Relaxed surfaces of CaO (P63/mmc)

Miller indices refer to the conventional cell with roughly a = 3.4 Å, c = 22.7 Å. A slab's termination, or an adsorbate's site, needn't be the most stable one. Unless it was free, the lattice is the bulk crystal's, which may come from another functional.

A (10-10) slab (32 Ca and 32 O atoms), relaxed in r2SCAN with the first 40 atoms held:
64
Lattice="3.3688 0 0 0 22.4416 0 0 0 31.5524" pbc="T T F"
O 1.684 1.389 12.372
O 1.684 9.832 12.372
Ca 1.684 13.999 12.372
Ca 1.684 19.663 12.372
Ca 0 2.778 13.345
Ca 0 8.443 13.345
O 0 12.61 13.345
Ca 0 16.831 13.345
O 0 21.052 13.345
Ca 1.684 0 14.317
O 1.684 4.165 14.317
O 1.684 7.056 14.317
Ca 1.684 11.221 14.317
O 1.684 15.386 14.317
O 1.684 18.277 14.317
O 0 1.389 15.29
Ca 0 5.61 15.29
O 0 9.832 15.29
Ca 0 13.999 15.29
Ca 0 19.663 15.29
Ca 1.684 2.778 16.262
Ca 1.684 8.443 16.262
O 1.684 12.61 16.262
Ca 1.684 16.831 16.262
O 1.684 21.052 16.262
Ca 0 0 17.235
O 0 4.165 17.235
O 0 7.056 17.235
Ca 0 11.221 17.235
O 0 15.386 17.235
O 0 18.277 17.235
O 1.684 1.389 18.207
Ca 1.684 5.61 18.207
O 1.684 9.832 18.207
Ca 1.684 13.999 18.207
Ca 1.684 19.663 18.207
Ca 0 2.778 19.18
Ca 0 8.443 19.18
O 0 12.61 19.18
O 0 21.052 19.18
Ca 0 16.831 7.83
O 1.684 15.411 8.529
O 1.684 18.252 8.529
Ca 0 13.95 9.509
Ca 0 19.712 9.509
O 1.684 12.64 10.439
O 1.684 21.022 10.439
Ca 1.684 16.831 10.521
Ca 0 0.031 11.441
Ca 0 11.19 11.441
O 0 15.381 11.356
O 0 18.282 11.356
Ca 1.684 11.252 20.112
Ca 1.684 22.41 20.112
O 1.684 4.16 20.197
O 1.684 7.061 20.197
Ca 0 5.61 21.031
O 0 1.419 21.113
O 0 9.801 21.113
Ca 1.684 2.729 22.044
Ca 1.684 8.492 22.044
O 0 4.19 23.023
O 0 7.031 23.023
Ca 1.684 5.61 23.722

A (1 1 -2 16) slab (80 Ca and 80 O atoms), relaxed in r2SCAN:
160
Lattice="5.835 0 0 0 35.0708 0 0 0 24.7865" pbc="T T F"
Ca 1.236 0.616 7.595
Ca 0.872 9.375 7.617
O 1.8 11.562 7.611
Ca 2.716 13.776 7.577
O 3.676 15.951 7.608
Ca 4.599 18.152 7.595
Ca 4.962 26.911 7.617
O 4.035 29.097 7.611
Ca 3.119 31.312 7.577
O 2.159 33.486 7.608
O 0.28 2.754 7.652
Ca 5.18 4.99 7.678
O 0.034 7.16 7.702
O 5.555 20.29 7.652
Ca 0.655 22.525 7.678
O 5.801 24.696 7.702
O 2.978 1.359 8.728
O 3.187 5.6 8.662
Ca 4.012 7.913 8.7
O 4.935 10.117 8.686
Ca 0.015 12.353 8.669
O 0.973 14.535 8.68
Ca 1.904 16.735 8.69
O 2.857 18.894 8.728
O 2.648 23.135 8.662
Ca 1.823 25.448 8.7
O 0.9 27.653 8.686
Ca 5.82 29.888 8.669
O 4.862 32.07 8.68
Ca 3.931 34.27 8.69
Ca 2.054 3.58 8.774
Ca 3.781 21.115 8.774
O 0.094 0.112 9.549
Ca 2.947 11.053 9.537
O 3.842 13.264 9.536
Ca 4.827 15.443 9.537
O 5.741 17.647 9.549
Ca 2.888 28.589 9.537
O 1.993 30.799 9.536
Ca 1.008 32.979 9.537
Ca 4.948 2.282 9.61
O 2 8.864 9.583
Ca 0.887 19.818 9.61
O 3.835 26.4 9.583
Ca 1.11 6.695 9.681
Ca 4.725 24.231 9.681
O 0.129 4.571 9.807
O 5.706 22.107 9.807
O 0.93 11.955 10.739
O 4.905 29.49 10.739
Ca 2.013 1.003 10.831
Ca 3.982 5.362 10.847
O 4.887 7.577 10.8
Ca 5.832 9.77 10.789
Ca 1.898 14.142 10.76
O 2.845 16.322 10.765
Ca 3.822 18.538 10.831
Ca 1.853 22.898 10.847
O 0.948 25.112 10.8
Ca 0.003 27.305 10.789
Ca 3.937 31.678 10.76
O 2.99 33.858 10.765
O 2.971 3.219 10.911
O 2.864 20.755 10.911
O 3.853 10.669 11.785
Ca 4.803 12.864 11.799
O 5.766 15.041 11.778
O 1.982 28.205 11.785
Ca 1.032 30.4 11.799
O 0.069 32.576 11.778
O 0.047 1.907 11.895
Ca 1.017 4.109 11.933
O 1.981 6.315 11.876
Ca 2.917 8.49 11.851
Ca 0.911 17.255 11.875
O 5.788 19.442 11.895
Ca 4.818 21.644 11.933
O 3.854 23.85 11.876
Ca 2.918 26.025 11.851
Ca 4.924 34.79 11.875
Ca 0 7.165 12.936
O 0.936 9.34 12.91
Ca 1.9 11.546 12.853
O 2.87 13.748 12.892
Ca 3.829 15.935 12.911
Ca 0 24.7 12.936
O 4.899 26.875 12.91
Ca 3.935 29.081 12.853
O 2.965 31.283 12.892
Ca 2.006 33.471 12.911
O 2.987 0.614 13.008
Ca 3.949 2.79 12.988
O 4.9 4.985 13.002
O 2.848 18.149 13.008
Ca 1.886 20.326 12.988
O 0.935 22.521 13.002
Ca 4.771 10.292 13.939
O 5.782 12.435 13.876
Ca 1.064 27.828 13.939
O 0.053 29.971 13.876
Ca 1.02 1.512 14.026
O 1.987 3.7 14.047
Ca 2.92 5.885 13.998
O 3.865 8.078 13.986
Ca 0.905 14.652 13.955
O 5.763 16.868 14.021
Ca 4.815 19.048 14.026
O 3.847 21.235 14.047
Ca 2.915 23.42 13.998
O 1.97 25.613 13.986
Ca 4.93 32.187 13.955
O 0.072 34.403 14.021
O 2.788 11.083 14.98
O 3.047 28.619 14.98
Ca 1.807 8.959 15.106
Ca 4.028 26.495 15.106
Ca 3.926 0.211 15.25
Ca 5.806 4.601 15.25
O 0.917 6.79 15.204
Ca 3.805 13.372 15.177
O 2.824 15.543 15.237
Ca 1.909 17.747 15.25
Ca 0.029 22.137 15.25
O 4.918 24.326 15.204
Ca 2.03 30.908 15.177
O 3.011 33.078 15.237
O 4.911 2.391 15.25
O 0.924 19.926 15.25
Ca 0.863 12.075 16.013
Ca 4.972 29.61 16.013
O 1.944 1.12 16.106
Ca 2.902 3.302 16.117
O 3.817 5.537 16.101
Ca 4.741 7.742 16.086
O 5.566 10.055 16.124
O 5.775 14.296 16.058
Ca 4.822 16.455 16.096
O 3.891 18.655 16.106
Ca 2.933 20.837 16.117
O 2.018 23.073 16.101
Ca 1.094 25.277 16.086
O 0.269 27.59 16.124
O 0.06 31.831 16.058
Ca 1.013 33.991 16.096
O 2.884 8.494 17.085
Ca 3.572 10.665 17.109
O 2.637 12.9 17.135
O 2.951 26.03 17.085
Ca 2.263 28.2 17.109
O 3.197 30.436 17.135
Ca 0.202 1.878 17.21
O 1.118 4.093 17.176
Ca 2.045 6.279 17.169
Ca 1.682 15.038 17.192
O 0.758 17.239 17.178
Ca 5.633 19.414 17.21
O 4.717 21.628 17.176
Ca 3.79 23.815 17.169
Ca 4.153 32.574 17.192
O 5.077 34.774 17.178

A (21-30) slab (80 Ca and 80 O atoms), relaxed in r2SCAN:
160
Lattice="8.9131 0 0 0 22.4416 0 0 0 27.8849" pbc="T T F"
Ca 1.108 16.831 7.72
O 2.69 15.31 8.109
O 2.69 18.352 8.109
Ca 4.488 13.885 8.386
Ca 4.488 19.778 8.386
O 6.338 12.529 8.73
O 6.338 21.134 8.73
Ca 6.752 16.831 8.824
Ca 8.186 0.102 9.065
Ca 8.186 11.119 9.065
O 8.509 15.449 9.066
O 8.509 18.213 9.066
O 1.128 1.455 9.445
O 1.128 9.766 9.445
Ca 1.416 14.064 9.456
Ca 1.416 19.598 9.456
Ca 3.433 16.831 9.705
Ca 2.966 2.844 9.816
Ca 2.966 8.377 9.816
O 3.296 12.696 9.809
O 3.296 20.966 9.809
O 5.303 15.383 9.979
O 5.303 18.279 9.979
O 4.807 4.121 10.226
O 4.807 7.1 10.226
Ca 5.139 11.284 10.164
Ca 5.139 22.378 10.164
Ca 6.4 5.61 10.329
Ca 7.135 13.973 10.361
Ca 7.135 19.689 10.361
O 7.006 1.284 10.517
O 7.006 9.937 10.517
O 0.049 12.58 10.712
O 0.049 21.082 10.712
Ca 8.838 2.691 10.891
Ca 8.838 8.53 10.891
Ca 0.189 16.831 10.943
Ca 1.929 11.228 11.067
Ca 1.929 22.434 11.067
O 1.768 4.058 11.256
O 1.768 7.163 11.256
O 2.039 15.379 11.254
O 2.039 18.283 11.254
O 3.761 1.387 11.45
Ca 3.538 5.61 11.454
O 3.761 9.833 11.45
Ca 3.916 14.012 11.623
Ca 3.916 19.651 11.623
Ca 5.647 2.758 11.818
Ca 5.647 8.463 11.818
O 5.779 12.622 11.953
Ca 5.882 16.831 12.007
O 5.779 21.04 11.953
O 7.489 4.175 12.131
O 7.489 7.046 12.131
Ca 7.652 11.246 12.323
O 7.733 15.382 12.327
O 7.733 18.281 12.327
Ca 7.652 22.417 12.323
Ca 0.469 5.61 12.46
O 0.596 1.374 12.68
O 0.596 9.847 12.68
Ca 0.707 14.001 12.701
Ca 0.707 19.662 12.701
Ca 2.481 2.772 13.035
Ca 2.481 8.448 13.035
O 2.58 12.602 13.026
O 2.58 21.06 13.026
Ca 2.678 16.831 13.092
Ca 4.444 0.002 13.407
O 4.36 4.149 13.411
O 4.36 7.072 13.411
Ca 4.444 11.219 13.407
O 4.589 15.39 13.412
O 4.589 18.273 13.412
Ca 6.217 5.61 13.655
O 6.317 1.389 13.753
O 6.317 9.831 13.753
Ca 6.458 14.01 13.775
Ca 6.458 19.652 13.775
Ca 8.184 2.79 14.11
Ca 8.184 8.431 14.11
O 8.326 12.61 14.132
O 8.326 21.052 14.132
Ca 8.426 16.831 14.23
Ca 1.286 -0.002 14.478
O 1.141 4.169 14.473
O 1.141 7.052 14.473
Ca 1.286 11.222 14.478
O 1.37 15.37 14.474
O 1.37 18.292 14.474
Ca 3.052 5.61 14.793
Ca 3.249 13.993 14.849
Ca 3.249 19.669 14.849
O 3.15 1.381 14.859
O 3.15 9.839 14.859
Ca 5.023 2.78 15.184
Ca 5.023 8.441 15.184
O 5.134 12.595 15.205
O 5.134 21.067 15.205
Ca 5.261 16.831 15.425
Ca 6.991 0.025 15.562
O 6.91 4.161 15.558
O 6.91 7.06 15.558
Ca 6.991 11.196 15.562
O 7.154 15.396 15.754
O 7.154 18.266 15.754
O 8.864 1.402 15.932
Ca 8.761 5.61 15.878
O 8.864 9.819 15.932
Ca 0.083 13.979 16.067
Ca 0.083 19.684 16.067
Ca 1.814 2.791 16.262
Ca 1.814 8.43 16.262
O 1.969 12.608 16.435
Ca 2.192 16.831 16.43
O 1.969 21.054 16.435
O 3.691 4.158 16.631
O 3.691 7.062 16.631
O 3.962 15.279 16.629
O 3.962 18.384 16.629
Ca 3.8 0.007 16.818
Ca 3.8 11.213 16.818
Ca 5.541 5.61 16.941
Ca 5.805 13.912 16.994
Ca 5.805 19.751 16.994
O 5.681 1.359 17.173
O 5.681 9.862 17.173
O 7.637 12.505 17.368
O 7.637 21.157 17.368
Ca 7.508 2.753 17.524
Ca 7.508 8.468 17.524
Ca 8.243 16.831 17.556
Ca 0.591 0.064 17.721
Ca 0.591 11.157 17.721
O 0.923 15.341 17.659
O 0.923 18.321 17.659
O 0.427 4.163 17.906
O 0.427 7.058 17.906
O 2.434 1.476 18.076
O 2.434 9.745 18.076
Ca 2.764 14.064 18.069
Ca 2.764 19.598 18.069
Ca 2.297 5.61 18.18
Ca 4.314 2.844 18.428
Ca 4.314 8.377 18.428
O 4.602 12.676 18.439
O 4.602 20.987 18.439
O 6.134 4.228 18.819
O 6.134 6.992 18.819
Ca 6.456 11.322 18.819
Ca 6.456 22.34 18.819
Ca 7.89 5.61 19.061
O 8.305 1.308 19.155
O 8.305 9.913 19.155
Ca 1.242 2.664 19.499
Ca 1.242 8.557 19.499
O 3.04 4.089 19.776
O 3.04 7.131 19.776
Ca 4.621 5.61 20.165
